Relaxed structures from a DFT study of these cases:
- tetrakis(tert-butoxo)hafnium adsorbed on a full inhibitor layer of (dimethylamino)trimethylsilane (bound by SiMe3(NMe2) → SiC5H14N* + ½ H2; 1.9 per nm²) on bare Ru(0001)
- the reaction Hf(OtBu)4 → C16H35HfO4* + H* (by C-H scission; Hf(OtBu)4 = tetrakis(tert-butoxo)hafnium) at a full inhibitor layer of (dimethylamino)trimethylsilane (bound by SiMe3(NMe2) → SiC5H14N* + ½ H2; 1.9 per nm²) on bare Ru(0001)
- the reaction [C5H14NSi]* + Hf(OtBu)4 → OtBu* + [C5H14NSi]Hf(OtBu)3* (Hf(OtBu)4 = tetrakis(tert-butoxo)hafnium) at a full inhibitor layer of (dimethylamino)trimethylsilane (bound by SiMe3(NMe2) → SiC5H14N* + ½ H2; 1.9 per nm²) on bare Ru(0001)
- the reaction Hf(OtBu)4 → Hf(OtBu)3* + OtBu* (Hf(OtBu)4 = tetrakis(tert-butoxo)hafnium) at a full inhibitor layer of (dimethylamino)trimethylsilane (bound by SiMe3(NMe2) → SiC5H14N* + ½ H2; 1.9 per nm²) on bare Ru(0001)
- tetrakis(tert-butoxo)hafnium adsorbed on a full inhibitor layer of (dimethylamino)trimethylsilane (bound by SiMe3(NMe2) → SiC5H14N* + ½ H2; 1.9 per nm²), less one molecule per cell, on bare Ru(0001)
- the reaction Hf(OtBu)4 → C16H35HfO4* + H* (by C-H scission; Hf(OtBu)4 = tetrakis(tert-butoxo)hafnium) at a full inhibitor layer of (dimethylamino)trimethylsilane (bound by SiMe3(NMe2) → SiC5H14N* + ½ H2; 1.9 per nm²), less one molecule per cell, on bare Ru(0001)
- the reaction Hf(OtBu)4 → Hf(OtBu)3* + OtBu* (Hf(OtBu)4 = tetrakis(tert-butoxo)hafnium) at a full inhibitor layer of (dimethylamino)trimethylsilane (bound by SiMe3(NMe2) → SiC5H14N* + ½ H2; 1.9 per nm²), less one molecule per cell, on bare Ru(0001)
- the reaction [C5H14NSi]* + Hf(OtBu)4 → OtBu* + [C5H14NSi]Hf(OtBu)3* (Hf(OtBu)4 = tetrakis(tert-butoxo)hafnium) at a full inhibitor layer of (dimethylamino)trimethylsilane (bound by SiMe3(NMe2) → SiC5H14N* + ½ H2; 1.9 per nm²), less one molecule per cell, on bare Ru(0001)

They can include metastable forms and reference structures, such as a clean host or a free molecule. Learned potentials proposed many of the starting structures, and made any amorphous part.

A slab (C31H78HfN3O4Ru100Si3), relaxed in r2SCAN+rVV10 with the first 50 atoms held:
220
Lattice="13.485 0 0 -6.7425 11.6784 0 0 0 32.5" pbc="T T F"
Ru 0 1.557 6
Ru 2.697 1.557 6
Ru 5.394 1.557 6
Ru 8.091 1.557 6
Ru 10.788 1.557 6
Ru -1.349 3.893 6
Ru 1.348 3.893 6
Ru 4.045 3.893 6
Ru 6.742 3.893 6
Ru 9.439 3.893 6
Ru -2.697 6.229 6
Ru 0 6.229 6
Ru 2.697 6.229 6
Ru 5.394 6.229 6
Ru 8.091 6.229 6
Ru -4.046 8.564 6
Ru -1.349 8.564 6
Ru 1.348 8.564 6
Ru 4.045 8.564 6
Ru 6.742 8.564 6
Ru -5.394 10.9 6
Ru -2.697 10.9 6
Ru 0 10.9 6
Ru 2.697 10.9 6
Ru 5.394 10.9 6
Ru 1.348 0.779 8.126
Ru 4.045 0.779 8.126
Ru 6.742 0.779 8.126
Ru 9.439 0.779 8.126
Ru 12.136 0.779 8.126
Ru 0 3.114 8.126
Ru 2.697 3.114 8.126
Ru 5.394 3.114 8.126
Ru 8.091 3.114 8.126
Ru 10.788 3.114 8.126
Ru -1.349 5.45 8.126
Ru 1.348 5.45 8.126
Ru 4.045 5.45 8.126
Ru 6.742 5.45 8.126
Ru 9.439 5.45 8.126
Ru -2.697 7.786 8.126
Ru 0 7.786 8.126
Ru 2.697 7.786 8.126
Ru 5.394 7.786 8.126
Ru 8.091 7.786 8.126
Ru -4.046 10.121 8.126
Ru -1.349 10.121 8.126
Ru 1.348 10.121 8.126
Ru 4.045 10.121 8.126
Ru 6.742 10.121 8.126
Ru 0.009 1.555 10.249
Ru -1.344 3.891 10.237
Ru 1.35 3.889 10.248
Ru 4.05 3.892 10.242
Ru 6.739 3.895 10.246
Ru 9.445 3.894 10.239
Ru -2.706 6.222 10.242
Ru -0.01 6.213 10.238
Ru -4.055 8.56 10.238
Ru -5.401 10.916 10.215
Ru -2.681 10.904 10.242
Ru 2.692 1.556 10.251
Ru 5.402 1.558 10.256
Ru 8.096 1.553 10.258
Ru 10.79 1.556 10.253
Ru 2.696 6.22 10.271
Ru 5.397 6.224 10.261
Ru 8.071 6.228 10.257
Ru -1.337 8.576 10.251
Ru 1.347 8.571 10.267
Ru 4.038 8.562 10.255
Ru 6.738 8.567 10.253
Ru 0.014 10.896 10.266
Ru 2.697 10.896 10.259
Ru 5.401 10.898 10.261
Ru 4.065 0.801 12.281
Ru 6.75 0.803 12.307
Ru 9.472 0.806 12.288
Ru 12.119 0.797 12.296
Ru 0.017 3.064 12.295
Ru 2.706 3.094 12.293
Ru 5.371 3.096 12.28
Ru 8.121 3.101 12.282
Ru 10.804 3.1 12.295
Ru 1.355 5.421 12.325
Ru 4.026 5.436 12.291
Ru 9.436 5.416 12.29
Ru -0.002 7.749 12.29
Ru -2.705 7.824 12.279
Ru 2.726 7.775 12.291
Ru 5.373 7.791 12.303
Ru 8.1 7.758 12.344
Ru -4.036 10.122 12.264
Ru 4.074 10.117 12.281
Ru 6.755 10.139 12.327
Ru 1.359 0.782 12.393
Ru -1.301 5.432 12.4
Ru 6.727 5.413 12.39
Ru -1.326 10.128 12.357
Ru 1.408 10.134 12.405
H -2.671 6.181 13.276
C -5.291 11.01 13.973
H -4.395 10.268 14.09
C -0.259 5.971 14.184
H -0.031 7.078 14.221
H 7.281 10.352 14.223
H 0.764 5.497 14.308
H 6.584 1.407 14.475
C 8.362 7.572 14.466
H 4.895 7.954 14.51
C -1.258 9.911 14.491
H 7.664 3.34 14.55
H 2.698 8.264 14.603
H 9.507 0.276 14.718
N 6.665 5.203 14.694
H 9.227 6.931 14.676
H -1.147 8.841 14.667
N 1.67 10.123 14.712
H 3.755 10.485 14.734
H 5.262 3.618 14.756
H 4.545 5.239 14.824
H 8.717 4.724 14.905
H -4.869 8.543 14.902
H -2.226 10.172 14.931
H 4.15 0.506 14.988
H 12.287 1.067 14.991
H 0.607 3.022 15.044
H -1.394 3.621 15.109
C 7.74 4.286 15.11
H 10.729 4.713 15.087
C 2.829 10.938 15.12
H 3.329 2.041 15.16
C 5.391 4.631 15.163
H -2.441 7.246 15.249
H 1.032 8.154 15.204
C 1.932 8.761 15.223
C 6.869 0.915 15.422
Si 6.985 6.838 15.411
Si 0.105 10.73 15.405
C 5.399 7.809 15.481
C 3.431 1.052 15.608
C -1.829 4.482 15.61
C -0.926 5.715 15.582
Si 1.809 0.139 15.654
H 7.845 1.307 15.711
H 5.62 8.813 15.86
C 12.673 0.816 16.002
C -1.766 6.905 16.034
C 0.762 2.64 16.071
H 4.663 7.347 16.146
H 5.817 11.415 16.14
N 0.569 1.212 16.175
H 6.14 1.259 16.161
H 7.667 4.041 16.18
H 2.91 10.988 16.218
H 5.367 4.561 16.263
H -1.127 7.738 16.33
H 2.303 8.788 16.254
H 1.767 2.928 16.379
O 0.13 5.571 16.527
H 3.86 1.154 16.61
H 12.029 1.323 16.733
H 0.061 3.152 16.729
H -2.06 4.23 16.651
H -4.033 9.708 16.671
H -2.364 6.615 16.901
C -4.819 10.429 16.917
H 7.727 9.874 16.998
H 8.531 6.157 17.248
C 7.513 6.552 17.2
C 0.092 10.283 17.24
H 0.248 9.225 17.46
H -0.888 10.561 17.643
H 7.512 7.508 17.733
H 6.862 5.87 17.755
H 0.841 10.852 17.799
H 4.109 8.911 17.852
H -4.597 10.851 17.902
Hf 0.716 5.866 18.348
H 2.557 2.01 18.386
H 4.745 6.543 18.436
O 2.191 7.15 18.353
H -2.725 8.152 18.601
H 0.126 1.854 18.716
H 2.775 9.7 18.712
C 3.616 9.012 18.82
H -3.166 5.667 18.896
O 1.298 4.218 19.137
C 3.119 7.655 19.307
C 2.701 2.312 19.424
O -0.739 6.57 19.363
C 4.274 6.665 19.413
H 3.578 2.96 19.484
H 4.329 9.443 19.527
H 3.904 5.69 19.74
C -2.441 8.216 19.653
C 0.221 2.177 19.755
H -1.687 8.998 19.759
C 1.462 3.051 19.921
H 2.886 1.418 20.024
H -0.672 2.739 20.041
C -2.902 5.763 19.951
C -1.882 6.882 20.139
H 5.031 7.01 20.122
H -3.324 8.497 20.23
H -2.484 4.813 20.291
H 0.286 1.288 20.386
H 9.67 5.965 20.514
H 1.556 8.477 20.55
C 2.412 7.805 20.652
H 2.048 6.835 21.006
C 1.633 3.481 21.375
H 3.085 8.209 21.412
H 2.511 4.122 21.478
C -1.452 6.976 21.599
H 0.755 4.041 21.704
H -0.698 7.755 21.72
H -1.025 6.027 21.927
H 1.758 2.616 22.03
H -2.304 7.213 22.24

A slab (C31H78HfN3O4Ru100Si3), relaxed in r2SCAN+rVV10 with the first 50 atoms held:
220
Lattice="13.485 0 0 -6.7425 11.6784 0 0 0 32.5" pbc="T T F"
Ru 0 1.557 6
Ru 2.697 1.557 6
Ru 5.394 1.557 6
Ru 8.091 1.557 6
Ru 10.788 1.557 6
Ru -1.349 3.893 6
Ru 1.348 3.893 6
Ru 4.045 3.893 6
Ru 6.742 3.893 6
Ru 9.439 3.893 6
Ru -2.697 6.229 6
Ru 0 6.229 6
Ru 2.697 6.229 6
Ru 5.394 6.229 6
Ru 8.091 6.229 6
Ru -4.046 8.564 6
Ru -1.349 8.564 6
Ru 1.348 8.564 6
Ru 4.045 8.564 6
Ru 6.742 8.564 6
Ru -5.394 10.9 6
Ru -2.697 10.9 6
Ru 0 10.9 6
Ru 2.697 10.9 6
Ru 5.394 10.9 6
Ru 1.348 0.779 8.126
Ru 4.045 0.779 8.126
Ru 6.742 0.779 8.126
Ru 9.439 0.779 8.126
Ru 12.136 0.779 8.126
Ru 0 3.114 8.126
Ru 2.697 3.114 8.126
Ru 5.394 3.114 8.126
Ru 8.091 3.114 8.126
Ru 10.788 3.114 8.126
Ru -1.349 5.45 8.126
Ru 1.348 5.45 8.126
Ru 4.045 5.45 8.126
Ru 6.742 5.45 8.126
Ru 9.439 5.45 8.126
Ru -2.697 7.786 8.126
Ru 0 7.786 8.126
Ru 2.697 7.786 8.126
Ru 5.394 7.786 8.126
Ru 8.091 7.786 8.126
Ru -4.046 10.121 8.126
Ru -1.349 10.121 8.126
Ru 1.348 10.121 8.126
Ru 4.045 10.121 8.126
Ru 6.742 10.121 8.126
Ru 2.688 1.556 10.243
Ru 5.398 1.554 10.245
Ru 10.793 1.554 10.247
Ru 1.359 3.893 10.237
Ru 4.046 3.892 10.244
Ru 6.743 3.896 10.244
Ru -2.692 6.225 10.24
Ru -4.059 8.564 10.243
Ru -1.341 8.576 10.239
Ru 6.734 8.568 10.232
Ru -5.394 10.918 10.221
Ru -2.689 10.905 10.234
Ru 0.011 1.546 10.255
Ru 8.092 1.552 10.252
Ru -1.353 3.901 10.257
Ru 9.446 3.897 10.264
Ru -0.002 6.223 10.26
Ru 2.701 6.223 10.274
Ru 5.403 6.22 10.266
Ru 8.069 6.228 10.253
Ru 1.355 8.562 10.262
Ru 4.04 8.559 10.251
Ru 0.016 10.897 10.252
Ru 2.7 10.893 10.253
Ru 5.397 10.899 10.259
Ru 4.073 0.791 12.278
Ru 6.732 0.791 12.293
Ru 9.466 0.796 12.29
Ru 12.108 0.78 12.291
Ru 10.768 3.049 12.319
Ru 0.017 3.088 12.314
Ru 2.735 3.075 12.29
Ru 5.368 3.078 12.273
Ru 8.098 3.071 12.289
Ru 1.367 5.443 12.331
Ru 4.042 5.435 12.295
Ru 9.421 5.476 12.331
Ru 8.118 7.731 12.321
Ru -2.679 7.805 12.261
Ru -0.037 7.815 12.313
Ru 2.738 7.762 12.297
Ru 5.381 7.797 12.293
Ru -4.044 10.125 12.285
Ru -1.317 10.112 12.33
Ru 4.088 10.118 12.281
Ru 6.752 10.124 12.322
Ru 1.363 0.746 12.389
Ru -1.252 5.385 12.409
Ru 6.71 5.386 12.398
Ru 1.42 10.13 12.385
H 10.783 4.666 13.264
C -5.331 10.98 13.978
H 0.124 3.518 14.146
C -0.123 4.657 14.101
H -4.446 10.205 14.084
H 0.922 5.114 14.246
C 8.848 7.003 14.201
H -0.358 8.154 14.221
C -1.03 9.077 14.166
H 7.222 10.325 14.185
H 9.351 5.982 14.264
H 6.428 0.934 14.616
H -1.969 8.727 14.619
H 7.072 3.072 14.657
N 6.676 5.143 14.715
H -3.892 7.664 14.668
H 5.363 7.967 14.652
H 3.25 8.745 14.706
N 1.614 10.075 14.7
H 1.673 7.943 14.781
H 8.847 0.458 14.882
H 4.92 3.977 14.862
H 8.517 4.077 14.859
H 4.634 5.724 14.878
H 3.484 11.029 14.876
H 3.346 1.641 15.053
C 7.469 3.972 15.145
C 2.242 8.807 15.135
H 11.464 3.079 15.202
C 5.306 4.935 15.228
H -1.681 6.706 15.215
C 2.458 11.163 15.234
Si 7.411 6.673 15.323
Si -0.081 10.191 15.31
H 10.627 4.615 15.375
C 6.194 0.307 15.488
H 1.849 2.433 15.514
C -0.71 4.808 15.538
C 6.057 7.932 15.505
H 5.117 0.4 15.643
H 6.476 8.934 15.601
H -0.314 1.841 15.676
C -2.012 4.032 15.736
H 11.842 0.682 15.771
C 2.528 1.619 15.782
H -0.006 6.821 15.797
Si -5.074 11.644 15.756
C -0.942 6.266 15.883
H -3.051 10.283 16.045
H 7.405 3.829 16.233
H 2.323 8.757 16.226
C 12.714 1.083 16.309
H 5.297 4.912 16.328
H 2.468 11.153 16.335
H 6.699 0.738 16.359
H 5.471 7.72 16.406
O 0.271 4.299 16.452
H -4.451 9.351 16.541
N 0.19 0.056 16.639
C -3.999 10.345 16.585
H 2.928 1.827 16.78
H -2.148 3.849 16.805
H -1.308 6.347 16.911
H 8.933 5.712 17.067
C 8.053 6.359 17.068
C -0.121 9.556 17.086
H 12.349 1.587 17.216
H 0.202 8.521 17.209
H 5.489 10.276 17.16
H 8.347 7.309 17.525
H -1.149 9.626 17.457
H -3.778 10.578 17.63
C 6.399 10.751 17.553
H 7.299 5.909 17.723
H 0.496 10.183 17.738
H 3.806 8.194 17.753
H 7.126 9.965 17.76
H 4.733 5.924 18.222
Hf 0.799 4.774 18.274
O 2.106 6.225 18.28
H -2.56 7.159 18.546
H 6.13 11.22 18.511
H 1.695 0.687 18.651
C 3.353 8.215 18.744
H 2.443 8.816 18.698
H 10.214 4.767 18.825
O 1.559 3.252 19.174
C 4.289 5.941 19.219
C 3.027 6.798 19.203
H 3.255 1.239 19.291
O -0.739 5.324 19.266
H 4.054 8.694 19.432
H 4.043 4.915 19.503
C 2.222 0.998 19.555
H -0.453 1.609 19.565
C -2.204 7.187 19.578
H -1.339 7.852 19.626
C 10.502 4.817 19.876
H 5.026 6.334 19.922
C 1.532 2.22 20.148
C -1.821 5.789 20.055
H 10.792 3.817 20.205
H -3 7.603 20.2
H 2.228 0.169 20.266
C 0.075 1.903 20.475
H 9.633 5.137 20.456
C 2.382 6.834 20.586
H 1.464 7.425 20.552
H -0.417 2.785 20.889
H 2.132 5.821 20.916
H 3.289 2.991 21.141
H 0 1.089 21.199
H 3.053 7.275 21.327
C 2.264 2.712 21.392
C -1.371 5.829 21.512
H -0.528 6.512 21.629
H 1.757 3.585 21.808
H -1.059 4.836 21.84
H 2.294 1.934 22.158
H -2.183 6.166 22.158

A slab (C15H42N3Ru100Si3), relaxed in r2SCAN+rVV10 with the first 50 atoms held:
163
Lattice="13.485 0 0 -6.7425 11.6784 0 0 0 25" pbc="T T F"
Ru 0 1.557 6
Ru 2.697 1.557 6
Ru 5.394 1.557 6
Ru 8.091 1.557 6
Ru 10.788 1.557 6
Ru -1.349 3.893 6
Ru 1.348 3.893 6
Ru 4.045 3.893 6
Ru 6.742 3.893 6
Ru 9.439 3.893 6
Ru -2.697 6.229 6
Ru 0 6.229 6
Ru 2.697 6.229 6
Ru 5.394 6.229 6
Ru 8.091 6.229 6
Ru -4.046 8.564 6
Ru -1.349 8.564 6
Ru 1.348 8.564 6
Ru 4.045 8.564 6
Ru 6.742 8.564 6
Ru -5.394 10.9 6
Ru -2.697 10.9 6
Ru 0 10.9 6
Ru 2.697 10.9 6
Ru 5.394 10.9 6
Ru 1.348 0.779 8.126
Ru 4.045 0.779 8.126
Ru 6.742 0.779 8.126
Ru 9.439 0.779 8.126
Ru 12.136 0.779 8.126
Ru 0 3.114 8.126
Ru 2.697 3.114 8.126
Ru 5.394 3.114 8.126
Ru 8.091 3.114 8.126
Ru 10.788 3.114 8.126
Ru -1.349 5.45 8.126
Ru 1.348 5.45 8.126
Ru 4.045 5.45 8.126
Ru 6.742 5.45 8.126
Ru 9.439 5.45 8.126
Ru -2.697 7.786 8.126
Ru 0 7.786 8.126
Ru 2.697 7.786 8.126
Ru 5.394 7.786 8.126
Ru 8.091 7.786 8.126
Ru -4.046 10.121 8.126
Ru -1.349 10.121 8.126
Ru 1.348 10.121 8.126
Ru 4.045 10.121 8.126
Ru 6.742 10.121 8.126
Ru 0.005 1.559 10.24
Ru 2.69 1.555 10.242
Ru 5.395 1.558 10.245
Ru -1.351 3.895 10.249
Ru 1.35 3.894 10.248
Ru 4.045 3.894 10.243
Ru 6.742 3.898 10.249
Ru -1.339 8.575 10.232
Ru 4.042 8.56 10.25
Ru 6.736 8.568 10.238
Ru -5.396 10.916 10.224
Ru -2.691 10.899 10.249
Ru 8.093 1.554 10.253
Ru 10.787 1.561 10.258
Ru 9.443 3.893 10.259
Ru -2.689 6.225 10.252
Ru 0.009 6.22 10.252
Ru 2.697 6.226 10.258
Ru 5.404 6.227 10.264
Ru 8.073 6.228 10.26
Ru -4.06 8.566 10.258
Ru 1.354 8.567 10.263
Ru 0.01 10.897 10.254
Ru 2.699 10.895 10.256
Ru 5.393 10.9 10.262
Ru 4.079 0.789 12.28
Ru 6.719 0.797 12.285
Ru 9.47 0.796 12.295
Ru 12.11 0.792 12.293
Ru 0.006 3.122 12.297
Ru 2.694 3.101 12.296
Ru 5.368 3.078 12.274
Ru 8.106 3.076 12.29
Ru 10.801 3.115 12.303
Ru -1.324 5.403 12.296
Ru 1.354 5.43 12.304
Ru 4.018 5.447 12.294
Ru 9.455 5.468 12.319
Ru 8.122 7.722 12.337
Ru -2.675 7.811 12.274
Ru -0.004 7.771 12.317
Ru 2.724 7.754 12.295
Ru 5.382 7.802 12.296
Ru -4.058 10.143 12.312
Ru -1.319 10.094 12.347
Ru 4.083 10.113 12.289
Ru 6.75 10.134 12.33
Ru 1.35 0.776 12.37
Ru 6.7 5.391 12.404
Ru 1.395 10.152 12.389
C -5.374 11.064 13.999
C -1.053 8.832 14.097
H 9.432 5.893 14.249
C 8.91 6.914 14.176
H -0.307 7.952 14.208
H -4.452 10.384 14.191
H 7.216 10.372 14.218
H -1.966 8.416 14.556
H 6.968 3.037 14.658
N 6.671 5.127 14.711
H -3.84 7.577 14.655
H 5.476 8.029 14.719
N 1.481 10.188 14.712
H 5.922 0.716 14.804
H 8.466 3.979 14.823
H 3.354 9.219 14.768
H 3.08 11.559 14.827
H 8.219 0.627 14.874
H 11.856 1.703 14.861
H 4.868 4.039 14.892
H 4.661 5.797 14.885
H 1.97 8.121 14.879
H 1.964 2.714 15.106
C 7.418 3.921 15.132
H 3.388 1.7 15.197
C 5.298 4.984 15.242
C 2.354 9.096 15.198
C 2.061 11.451 15.218
H -0.255 2.701 15.335
Si 7.48 6.619 15.323
Si -0.225 9.992 15.295
C 6.183 7.934 15.556
C -0.988 11.665 15.603
Si 1.361 0.357 15.654
C -0.943 1.935 15.697
C 2.419 1.892 15.666
H 6.664 8.907 15.66
H 5.066 10.93 15.746
H -2.071 11.542 15.673
N -0.236 0.763 16.169
H 7.373 3.787 16.221
H 5.298 4.977 16.343
H 2.438 9.111 16.293
H 2.107 11.456 16.317
H 11.938 2.37 16.506
H 5.61 7.742 16.469
H 6.109 0.403 16.552
C 5.591 11.401 16.593
H 2.587 2.216 16.699
H -3.659 10.55 16.659
H 0.187 8.134 16.941
C -4.689 10.817 16.912
H 8.984 5.572 17.043
C 8.15 6.277 17.048
C -0.182 9.161 16.981
H -5.254 9.884 16.95
H 6.116 10.62 17.145
H 11.573 0.146 17.26
H -1.202 9.127 17.378
H 8.521 7.217 17.47
H 7.384 5.899 17.731
H 0.424 9.716 17.703
H -4.684 11.251 17.916

A slab (C26H64HfN2O4Ru100Si2), relaxed in r2SCAN+rVV10 with the first 50 atoms held:
199
Lattice="13.485 0 0 -6.7425 11.6784 0 0 0 30" pbc="T T F"
Ru 0 1.557 6
Ru 2.697 1.557 6
Ru 5.394 1.557 6
Ru 8.091 1.557 6
Ru 10.788 1.557 6
Ru -1.349 3.893 6
Ru 1.348 3.893 6
Ru 4.045 3.893 6
Ru 6.742 3.893 6
Ru 9.439 3.893 6
Ru -2.697 6.229 6
Ru 0 6.229 6
Ru 2.697 6.229 6
Ru 5.394 6.229 6
Ru 8.091 6.229 6
Ru -4.046 8.564 6
Ru -1.349 8.564 6
Ru 1.348 8.564 6
Ru 4.045 8.564 6
Ru 6.742 8.564 6
Ru -5.394 10.9 6
Ru -2.697 10.9 6
Ru 0 10.9 6
Ru 2.697 10.9 6
Ru 5.394 10.9 6
Ru 1.348 0.779 8.126
Ru 4.045 0.779 8.126
Ru 6.742 0.779 8.126
Ru 9.439 0.779 8.126
Ru 12.136 0.779 8.126
Ru 0 3.114 8.126
Ru 2.697 3.114 8.126
Ru 5.394 3.114 8.126
Ru 8.091 3.114 8.126
Ru 10.788 3.114 8.126
Ru -1.349 5.45 8.126
Ru 1.348 5.45 8.126
Ru 4.045 5.45 8.126
Ru 6.742 5.45 8.126
Ru 9.439 5.45 8.126
Ru -2.697 7.786 8.126
Ru 0 7.786 8.126
Ru 2.697 7.786 8.126
Ru 5.394 7.786 8.126
Ru 8.091 7.786 8.126
Ru -4.046 10.121 8.126
Ru -1.349 10.121 8.126
Ru 1.348 10.121 8.126
Ru 4.045 10.121 8.126
Ru 6.742 10.121 8.126
Ru -0.001 1.567 10.248
Ru 5.397 1.563 10.248
Ru 8.088 1.561 10.248
Ru 6.741 3.896 10.249
Ru 8.088 6.23 10.249
Ru -1.348 8.561 10.235
Ru 4.042 8.565 10.243
Ru -2.686 10.89 10.248
Ru 2.693 1.565 10.262
Ru 10.782 1.557 10.256
Ru -1.343 3.893 10.257
Ru 1.345 3.892 10.264
Ru 4.05 3.9 10.256
Ru 9.44 3.894 10.252
Ru -2.7 6.228 10.259
Ru 0.002 6.222 10.254
Ru 2.694 6.229 10.256
Ru 5.394 6.227 10.251
Ru -4.045 8.561 10.253
Ru 1.347 8.574 10.263
Ru 6.74 8.563 10.255
Ru -5.396 10.91 10.254
Ru 0.006 10.888 10.255
Ru 2.69 10.891 10.255
Ru 5.389 10.898 10.255
Ru 1.343 0.749 12.323
Ru 4.061 0.784 12.279
Ru 6.748 0.823 12.277
Ru 9.457 0.796 12.294
Ru 12.109 0.754 12.279
Ru 2.728 3.137 12.332
Ru 5.424 3.123 12.297
Ru 8.091 3.116 12.302
Ru 10.753 3.127 12.291
Ru -1.373 5.464 12.291
Ru 1.361 5.481 12.289
Ru 4.059 5.477 12.304
Ru 6.737 5.452 12.303
Ru 9.441 5.46 12.307
Ru -2.71 7.763 12.296
Ru -0.009 7.763 12.306
Ru 2.715 7.754 12.296
Ru 5.39 7.783 12.307
Ru 8.088 7.779 12.306
Ru -4.063 10.099 12.286
Ru -1.376 10.146 12.338
Ru 4.079 10.12 12.295
Ru 6.732 10.092 12.297
Ru -0.019 3.112 12.388
Ru 1.357 10.134 12.397
H 3.087 3.684 14.273
C 1.391 0.436 14.432
C -1.608 10.59 14.417
H 0.126 7.373 14.491
H 9.369 0.279 14.643
H 11.257 2.985 14.696
N -0.106 3.056 14.662
N 1.392 10.23 14.67
H -6.157 11.442 14.749
H -1.621 11.665 14.669
H 12.053 1.397 14.809
H -0.932 4.994 14.824
H 2.329 8.331 14.84
H -2.542 10.158 14.805
H -4.405 11.656 14.758
H 7.632 0.608 14.86
H 0.843 4.942 14.875
H 3.434 9.716 14.869
C -1.37 2.446 15.126
H 9.038 4.291 15.106
C 1.699 11.601 15.124
H 7.023 2.68 15.186
C 2.857 3.055 15.169
C -0.067 4.43 15.201
H 7.961 7.857 15.16
C 2.455 9.354 15.206
Si 1.287 2.06 15.282
H 3.715 2.394 15.314
H -4.799 9.461 15.276
Si -0.24 9.755 15.334
H -1.379 7.569 15.393
C -0.334 7.891 15.354
H 7.934 5.591 15.562
H 5.985 4.002 15.694
C 8.469 8.55 15.838
H 5.795 8.803 15.839
H 2.872 3.797 15.973
C 8.592 4.814 15.959
C 6.658 3.223 16.063
H 2.774 6.296 16.134
H 12.032 2.497 16.22
H 0.183 7.498 16.237
H -4.073 8.094 16.152
H 6.37 10.437 16.185
H 1.853 11.628 16.21
H -0.113 4.429 16.3
H 2.448 9.347 16.305
H 4.358 5.539 16.351
H 4.201 7.297 16.439
H 9.389 5.296 16.533
H 9.207 2.221 16.582
C 6.248 9.437 16.606
H 6.092 2.54 16.703
C 3.713 6.354 16.692
C 7.809 3.85 16.842
C 7.591 8.856 17.045
C 0.989 1.828 17.128
C -0.272 10.287 17.139
H 0.221 1.08 17.339
H -0.347 11.371 17.254
C 8.738 2.776 17.399
H 5.574 9.501 17.464
H -4.908 10.729 17.491
H 1.919 1.473 17.583
H 0.718 2.751 17.648
H -1.164 9.851 17.601
O 7.34 7.643 17.725
H 0.59 9.94 17.715
O 7.257 4.567 17.933
H 8.184 2.078 18.031
H 9.524 3.236 18.001
C -5.174 9.801 18.001
H 1.829 4.865 18.086
H 3.425 4.1 18.24
C 3.486 6.26 18.201
H 1.668 7.451 18.212
H -4.261 9.33 18.37
H 3.163 8.378 18.459
C 2.809 4.942 18.564
C 2.652 7.441 18.69
Hf 6.669 6.197 18.774
O 4.736 6.307 18.857
H 7.676 10.04 18.857
H 2.675 4.873 19.645
H 2.514 7.382 19.77
H -3.681 7.277 20.118
H 9.542 4.791 20.293
O 7.379 6.299 20.566
C -4.062 7.392 21.136
H -4.585 8.348 21.199
C 9.167 4.902 21.313
H 8.464 4.09 21.508
C 8.467 6.25 21.47
H -3.213 7.411 21.823
H 10.007 4.812 22.004
C 7.91 6.409 22.88
H 7.385 7.361 22.968
H 7.204 5.605 23.095
H 8.709 6.38 23.623
